Relaxed crystal structures

CoSiTe4 (P4/mmm), relaxed in r2SCAN+rVV10:
{"group": "P4/mmm", "cell": {"a": 3.18, "c": 15.133}, "sites": [["Co", "1a", 0, 0, 0], ["Si", "1c", 0.5, 0.5, 0], ["Te", "2g", 0, 0, 0.1701], ["Te", "2g", 0, 0, 0.3991]]}

CoSiTe4 (P2/m), relaxed in r2SCAN+rVV10:
{"group": "P2/m", "cell": {"a": 5.81, "b": 3.772, "c": 6.716, "beta": 92.32}, "sites": [["Co", "1a", 0, 0, 0], ["Si", "1f", 0, 0.5, 0.5], ["Te", "2m", 0.2546, 0, 0.3181], ["Te", "2n", 0.2343, 0.5, 0.8499]]}

CoSiTe4 (Cmcm), relaxed in r2SCAN+rVV10:
{"group": "Cmcm", "cell": {"a": 6.858, "b": 11.196, "c": 7.964}, "sites": [["Co", "4a", 0, 0, 0], ["Si", "4c", 0, 0.342, 0.25], ["Te", "8f", 0, 0.2278, 0.9763], ["Te", "8g", 0.2574, 0.5097, 0.25]]}

CoSiTe4 (P21), relaxed in r2SCAN+rVV10:
{"group": "P2_1", "cell": {"a": 6.046, "b": 4.388, "c": 71.839, "beta": 91.77}, "sites": [["Co", "2a", 0.8723, 0.1406, 0.0018], ["Co", "2a", 0.4832, 0.3491, 0.0107], ["Co", "2a", 0.0346, 0.857, 0.0317], ["Co", "2a", 0.648, 0.644, 0.0424], ["Co", "2a", 0.3823, 0.1179, 0.0464], ["Co", "2a", 0.9936, 0.3512, 0.0532], ["Si", "2a", 0.7857, 0.6514, 0.0112], ["Si", "2a", 0.387, 0.8419, 0.0193], ["Si", "2a", 0.1354, 0.339, 0.0242], ["Si", "2a", 0.7235, 0.1484, 0.0328], ["Si", "2a", 0.302, 0.6314, 0.0536], ["Si", "2a", 0.9522, 0.8571, 0.0627], ["Te", "2a", 0.6324, 0.3165, 0.0734], ["Te", "2a", 0.9575, 0.8178, 0.1006], ["Te", "2a", 0.2555, 0.375, 0.1131], ["Te", "2a", 0.5173, 0.8311, 0.1373], ["Te", "2a", -0.1277, 0.2564, 0.153], ["Te", "2a", 0.1901, 0.8468, 0.1664], ["Te", "2a", 0.5429, 0.3239, 0.1905], ["Te", "2a", -0.1164, 0.7302, 0.2055], ["Te", "2a", 0.2189, 0.3265, 0.2191], ["Te", "2a", 0.5605, 0.8188, 0.2445], ["Te", "2a", -0.0999, 0.2193, 0.2589], ["Te", "2a", 0.2379, 0.8189, 0.2729], ["Te", "2a", 0.5825, 0.3165, 0.2982], ["Te", "2a", -0.0781, 0.7165, 0.3124], ["Te", "2a", 0.2606, 0.3167, 0.3265], ["Te", "2a", 0.6044, 0.8158, 0.3518], ["Te", "2a", -0.0564, 0.2154, 0.366], ["Te", "2a", 0.2827, 0.8158, 0.3802], ["Te", "2a", 0.6269, 0.3155, 0.4054], ["Te", "2a", -0.0338, 0.7151, 0.4196], ["Te", "2a", 0.3053, 0.3156, 0.4338], ["Te", "2a", 0.6495, 0.8154, 0.459], ["Te", "2a", -0.0113, 0.2149, 0.4732], ["Te", "2a", 0.3279, 0.8154, 0.4874]]}

CoSiTe3 (R-3), no spin, relaxed in r2SCAN+rVV10:
{"group": "R-3", "cell": {"a": 6.617, "c": 20.065}, "sites": [["Co", "6c", 0, 0, 0.3343], ["Si", "6c", 0, 0, 0.0567], ["Te", "18f", 0.38, 0.003, 0.0777]]}

CoSiTe4 (P-3m1), relaxed in r2SCAN+rVV10:
{"group": "P-3m1", "cell": {"a": 3.815, "c": 11.828}, "sites": [["Co", "1a", 0, 0, 0], ["Si", "1b", 0, 0, 0.5], ["Te", "2d", "1/3", "2/3", 0.1067], ["Te", "2d", "1/3", "2/3", 0.6342]]}

CoSiTe4 (P21), relaxed in r2SCAN+rVV10:
{"group": "P2_1", "cell": {"a": 4.443, "b": 4.438, "c": 89.9, "beta": 94.35}, "sites": [["Co", "2a", 0.9061, 0.1443, 0.0071], ["Co", "2a", 0.4208, 0.8546, 0.0171], ["Co", "2a", 0.6535, 0.3535, 0.0311], ["Co", "2a", 0.1639, 0.644, 0.0411], ["Co", "2a", 0.9739, 0.1506, 0.0558], ["Co", "2a", 0.4772, 0.8444, 0.0653], ["Si", "2a", 0.418, 0.3422, 0.0075], ["Si", "2a", 0.9312, 0.6566, 0.0166], ["Si", "2a", 0.1424, 0.156, 0.0318], ["Si", "2a", 0.6529, 0.8444, 0.0407], ["Si", "2a", 0.4956, 0.3441, 0.0559], ["Si", "2a", 0.9751, 0.6501, 0.0642], ["Te", "2a", 0.2123, 0.1663, 0.0837], ["Te", "2a", 0.7166, 0.6933, 0.0913], ["Te", "2a", -0.264, 0.0747, 0.1271], ["Te", "2a", 0.2326, 0.572, 0.1255], ["Te", "2a", -0.2167, 0.082, 0.1614], ["Te", "2a", 0.2839, 0.5811, 0.1621], ["Te", "2a", -0.1684, 0.0782, 0.1968], ["Te", "2a", 0.3316, 0.5789, 0.1965], ["Te", "2a", -0.1199, 0.0667, 0.2333], ["Te", "2a", 0.378, 0.5664, 0.2321], ["Te", "2a", -0.0743, 0.056, 0.268], ["Te", "2a", 0.4269, 0.5557, 0.2688], ["Te", "2a", -0.0259, 0.0474, 0.3038], ["Te", "2a", 0.4746, 0.5478, 0.304], ["Te", "2a", 0.0238, 0.0395, 0.3402], ["Te", "2a", 0.522, 0.5394, 0.339], ["Te", "2a", 0.0722, 0.0332, 0.375], ["Te", "2a", 0.5733, 0.5331, 0.3757], ["Te", "2a", 0.1229, 0.0291, 0.4106], ["Te", "2a", 0.6236, 0.5292, 0.411], ["Te", "2a", 0.1749, 0.0262, 0.4471], ["Te", "2a", 0.6731, 0.5261, 0.4459], ["Te", "2a", 0.2242, 0.0249, 0.4819], ["Te", "2a", 0.7251, 0.5248, 0.4825]]}

CoSiTe4 (P2/c), relaxed in r2SCAN+rVV10:
{"group": "P2/c", "cell": {"a": 5.716, "b": 7.733, "c": 6.627, "beta": 87.56}, "sites": [["Co", "2e", 0, 0.1244, 0.25], ["Si", "2e", 0, 0.62, 0.25], ["Te", "4g", 0.2352, 0.1139, 0.5696], ["Te", "4g", 0.2563, 0.6392, 0.5856]]}

CoSiTe4 (P1), relaxed in r2SCAN+rVV10:
{"group": "P1", "cell": {"a": 6.077, "b": 4.381, "c": 77.575, "alpha": 90.85, "beta": 90.6, "gamma": 89.95}, "sites": [["Co", "1a", 0.878, 0.073, 0.0187], ["Co", "1a", 0.2724, 0.8608, 0.0101], ["Co", "1a", 0.2299, 0.3688, 0.0301], ["Co", "1a", 0.628, 0.5736, 0.0219], ["Co", "1a", 0.3777, 0.0898, 0.0567], ["Co", "1a", 0.7763, 0.869, 0.0514], ["Co", "1a", 0.1434, 0.5904, 0.0624], ["Co", "1a", 0.1219, 0.5628, 0.9816], ["Co", "1a", 0.7291, 0.3557, 0.9898], ["Co", "1a", 0.7727, 0.8434, 0.9701], ["Co", "1a", 0.3728, 0.0622, 0.9787], ["Co", "1a", 0.6174, 0.5455, 0.9425], ["Co", "1a", 0.2307, 0.3345, 0.9498], ["Si", "1a", 0.9691, 0.5575, 0.0101], ["Si", "1a", 0.3759, 0.3702, 0.0026], ["Si", "1a", 0.128, 0.8736, 0.0376], ["Si", "1a", 0.5373, 0.0637, 0.0301], ["Si", "1a", 0.4784, 0.5611, 0.0495], ["Si", "1a", 0.8796, 0.3729, 0.0442], ["Si", "1a", 0.0385, 0.0809, 0.0691], ["Si", "1a", 0.0302, 0.0527, 0.9902], ["Si", "1a", 0.6269, 0.8665, 0.9977], ["Si", "1a", 0.8779, 0.343, 0.9616], ["Si", "1a", 0.4615, 0.5523, 0.9701], ["Si", "1a", 0.543, 0.0457, 0.9521], ["Si", "1a", 0.1126, 0.86, 0.9564], ["Te", "1a", 0.546, 0.8171, 0.0799], ["Te", "1a", 1.0204, 0.4257, 0.0943], ["Te", "1a", 0.4376, 0.1601, 0.9219], ["Te", "1a", 0.9751, 0.5937, 0.9276], ["Te", "1a", 0.4796, 0.2873, 0.1217], ["Te", "1a", 0.1489, 0.9024, 0.1353], ["Te", "1a", 0.8174, 0.3101, 0.1476], ["Te", "1a", 0.4869, 0.8238, 0.1714], ["Te", "1a", 0.1554, 0.4271, 0.1845], ["Te", "1a", 0.8235, 0.8308, 0.1974], ["Te", "1a", 0.4931, 0.3424, 0.2209], ["Te", "1a", 0.1618, 0.9466, 0.2341], ["Te", "1a", 0.829, 0.3493, 0.247], ["Te", "1a", 0.4975, 0.8602, 0.2704], ["Te", "1a", 0.166, 0.4645, 0.2835], ["Te", "1a", 0.8333, 0.8669, 0.2965], ["Te", "1a", 0.5019, 0.3776, 0.3198], ["Te", "1a", 0.1704, 0.982, 0.333], ["Te", "1a", 0.8377, 0.3844, 0.3459], ["Te", "1a", 0.5061, 0.895, 0.3693], ["Te", "1a", 0.1746, 0.4994, 0.3824], ["Te", "1a", 0.842, 0.9018, 0.3954], ["Te", "1a", 0.5104, 0.4124, 0.4187], ["Te", "1a", 0.1789, 1.0168, 0.4319], ["Te", "1a", 0.8462, 0.4192, 0.4448], ["Te", "1a", 0.5147, 0.9297, 0.4681], ["Te", "1a", 0.1832, 0.5342, 0.4813], ["Te", "1a", 0.8505, 0.9365, 0.4943], ["Te", "1a", 0.519, 0.4471, 0.5176], ["Te", "1a", 0.1875, 1.0516, 0.5308], ["Te", "1a", 0.8548, 0.4539, 0.5437], ["Te", "1a", 0.5232, 0.9645, 0.567], ["Te", "1a", 0.1917, 0.569, 0.5802], ["Te", "1a", 0.859, 0.9713, 0.5931], ["Te", "1a", 0.5275, 0.482, 0.6165], ["Te", "1a", 0.196, 0.0865, 0.6297], ["Te", "1a", 0.8633, 0.4888, 0.6426], ["Te", "1a", 0.5317, 0.9996, 0.6659], ["Te", "1a", 0.2002, 0.6041, 0.6791], ["Te", "1a", 0.8675, 1.0064, 0.692], ["Te", "1a", 0.536, 0.5173, 0.7154], ["Te", "1a", 0.2045, 0.1217, 0.7286], ["Te", "1a", 0.8718, 0.5242, 0.7415], ["Te", "1a", 0.5401, 1.0353, 0.7648], ["Te", "1a", 0.2087, 0.6394, 0.778], ["Te", "1a", 0.8761, 1.0417, 0.7909], ["Te", "1a", 0.5465, 0.5528, 0.8143], ["Te", "1a", 0.2146, 0.1558, 0.8275], ["Te", "1a", 0.8818, 0.5593, 0.8404], ["Te", "1a", 0.545, 0.0674, 0.8636], ["Te", "1a", 0.2191, 0.6651, 0.8769], ["Te", "1a", 0.8826, 0.0625, 0.8891]]}

CoSiTe4 (P21), relaxed in r2SCAN+rVV10:
{"group": "P2_1", "cell": {"a": 6.197, "b": 5.998, "c": 8.379, "beta": 97.31}, "sites": [["Co", "2a", 0.7262, 0.99, 0.0016], ["Si", "2a", 0.618, 0.634, 0.0561], ["Te", "2a", 0.125, 0.8657, 0.0849], ["Te", "2a", 0.2718, 0.3373, 0.2715], ["Te", "2a", 0.6821, 0.0804, 0.2852], ["Te", "2a", 0.8109, 0.5252, 0.3538]]}

CoSiTe4 (C2/m), relaxed in r2SCAN+rVV10:
{"group": "C2/m", "cell": {"a": 6.644, "b": 11.415, "c": 9.662, "beta": 100.93}, "sites": [["Co", "4g", 0, 0.3324, 0], ["Si", "4i", 0.0563, 0, 0.2033], ["Te", "4i", 0.4248, 0, 0.1567], ["Te", "8j", 0.8507, 0.1917, 0.1612], ["Te", "4i", 0.1935, 0, 0.4642]]}

CoSiTe4 (P2/m), relaxed in r2SCAN+rVV10:
{"group": "P2/m", "cell": {"a": 5.478, "b": 3.973, "c": 6.898, "beta": 86.85}, "sites": [["Co", "1a", 0, 0, 0], ["Si", "1h", 0.5, 0.5, 0.5], ["Te", "2m", 0.1899, 0, 0.3513], ["Te", "2n", 0.2828, 0.5, 0.8819]]}

CoSiTe4 (P2/m), relaxed in HSE06+D3:
{"group": "P2/m", "cell": {"a": 5.344, "b": 3.794, "c": 6.602, "beta": 91.15}, "sites": [["Co", "1a", 0, 0, 0], ["Si", "1f", 0, 0.5, 0.5], ["Te", "2m", 0.2667, 0, 0.3168], ["Te", "2n", 0.2496, 0.5, 0.8478]]}

CoSiTe4 (P1), no spin, relaxed in r2SCAN+rVV10:
{"group": "P1", "cell": {"a": 6.076, "b": 4.354, "c": 78.041, "alpha": 92.18, "beta": 90.64, "gamma": 89.81}, "sites": [["Co", "1a", 0.878, 0.073, 0.0187], ["Co", "1a", 0.274, 0.8576, 0.0104], ["Co", "1a", 0.2306, 0.369, 0.0297], ["Co", "1a", 0.6296, 0.5758, 0.022], ["Co", "1a", 0.3791, 0.1047, 0.0573], ["Co", "1a", 0.7719, 0.8811, 0.0519], ["Co", "1a", 0.1423, 0.6163, 0.0614], ["Co", "1a", 0.1222, 0.5445, 0.9819], ["Co", "1a", 0.7302, 0.3437, 0.99], ["Co", "1a", 0.7727, 0.8274, 0.97], ["Co", "1a", 0.3753, 0.0468, 0.9788], ["Co", "1a", 0.6217, 0.5099, 0.9429], ["Co", "1a", 0.218, 0.3147, 0.9498], ["Si", "1a", 0.9709, 0.5545, 0.0101], ["Si", "1a", 0.377, 0.3622, 0.0027], ["Si", "1a", 0.1292, 0.8845, 0.0376], ["Si", "1a", 0.5384, 0.0689, 0.0305], ["Si", "1a", 0.4737, 0.5742, 0.0489], ["Si", "1a", 0.8824, 0.3833, 0.0439], ["Si", "1a", 0.9497, 0.4116, 0.9305], ["Si", "1a", 0.0328, 0.0397, 0.9901], ["Si", "1a", 0.6277, 0.8576, 0.9977], ["Si", "1a", 0.8743, 0.3209, 0.9619], ["Si", "1a", 0.4629, 0.5315, 0.9702], ["Si", "1a", 0.5347, 0.0135, 0.9515], ["Si", "1a", 0.1188, 0.8294, 0.957], ["Te", "1a", 0.5231, 0.7851, 0.0802], ["Te", "1a", 0.0195, 0.1198, 0.0754], ["Te", "1a", 0.4247, 0.1826, 0.9217], ["Te", "1a", 0.9469, -0.1455, 0.9091], ["Te", "1a", 1.1088, 0.6417, 0.1156], ["Te", "1a", 0.7715, 0.2589, 0.1275], ["Te", "1a", 0.4438, 0.6742, 0.141], ["Te", "1a", 1.1053, 0.1892, 0.1641], ["Te", "1a", 0.773, 0.7975, 0.1769], ["Te", "1a", 0.4397, 0.2097, 0.1901], ["Te", "1a", 1.1089, 0.7226, 0.2135], ["Te", "1a", 0.7763, 0.3314, 0.2263], ["Te", "1a", 0.444, 0.7427, 0.2394], ["Te", "1a", 1.1114, 0.256, 0.2627], ["Te", "1a", 0.7789, 0.8647, 0.2756], ["Te", "1a", 0.4464, 0.2757, 0.2887], ["Te", "1a", 0.1139, 0.7894, 0.312], ["Te", "1a", 0.7815, 0.3982, 0.325], ["Te", "1a", 0.449, 0.8092, 0.3381], ["Te", "1a", 0.1164, 0.3232, 0.3614], ["Te", "1a", 0.784, 0.932, 0.3743], ["Te", "1a", 0.4515, 0.3429, 0.3874], ["Te", "1a", 0.119, 0.8571, 0.4107], ["Te", "1a", 0.7866, 0.4659, 0.4236], ["Te", "1a", 0.4541, 0.8768, 0.4367], ["Te", "1a", 0.1215, 0.3912, 0.46], ["Te", "1a", 0.7891, 0.9999, 0.4729], ["Te", "1a", 0.4566, 0.4109, 0.486], ["Te", "1a", 0.1241, 0.9253, 0.5093], ["Te", "1a", 0.7917, 0.534, 0.5222], ["Te", "1a", 0.4592, 0.945, 0.5353], ["Te", "1a", 0.1267, 0.4596, 0.5586], ["Te", "1a", 0.7943, 1.0682, 0.5716], ["Te", "1a", 0.4617, 0.4792, 0.5846], ["Te", "1a", 0.1293, 0.9938, 0.6079], ["Te", "1a", 0.7969, 0.6025, 0.6209], ["Te", "1a", 0.4643, 1.0135, 0.634], ["Te", "1a", 0.1319, 0.5282, 0.6573], ["Te", "1a", 0.7995, 0.1368, 0.6702], ["Te", "1a", 0.4669, 0.5478, 0.6833], ["Te", "1a", 0.1345, 1.0624, 0.7066], ["Te", "1a", 0.8021, 0.671, 0.7195], ["Te", "1a", 0.4695, 1.0821, 0.7326], ["Te", "1a", 0.1369, 0.5967, 0.7559], ["Te", "1a", 0.8045, 0.2051, 0.7689], ["Te", "1a", 0.472, 0.616, 0.7819], ["Te", "1a", 0.1408, 1.1305, 0.8054], ["Te", "1a", 0.8086, 0.7384, 0.8183], ["Te", "1a", 0.476, 1.1499, 0.8314], ["Te", "1a", 0.1402, 0.6612, 0.8548], ["Te", "1a", 0.8097, 0.2664, 0.8676], ["Te", "1a", 0.4742, 0.6642, 0.8805]]}

CoSiTe4 (C2/c), relaxed in r2SCAN+rVV10:
{"group": "C2/c", "cell": {"a": 11.362, "b": 7.697, "c": 6.671, "beta": 90.2}, "sites": [["Co", "4e", 0, 0.1241, 0.25], ["Si", "4e", 0, 0.6238, 0.25], ["Te", "8f", 0.1182, 0.1136, 0.9251], ["Te", "8f", 0.1285, 0.3631, 0.4028]]}
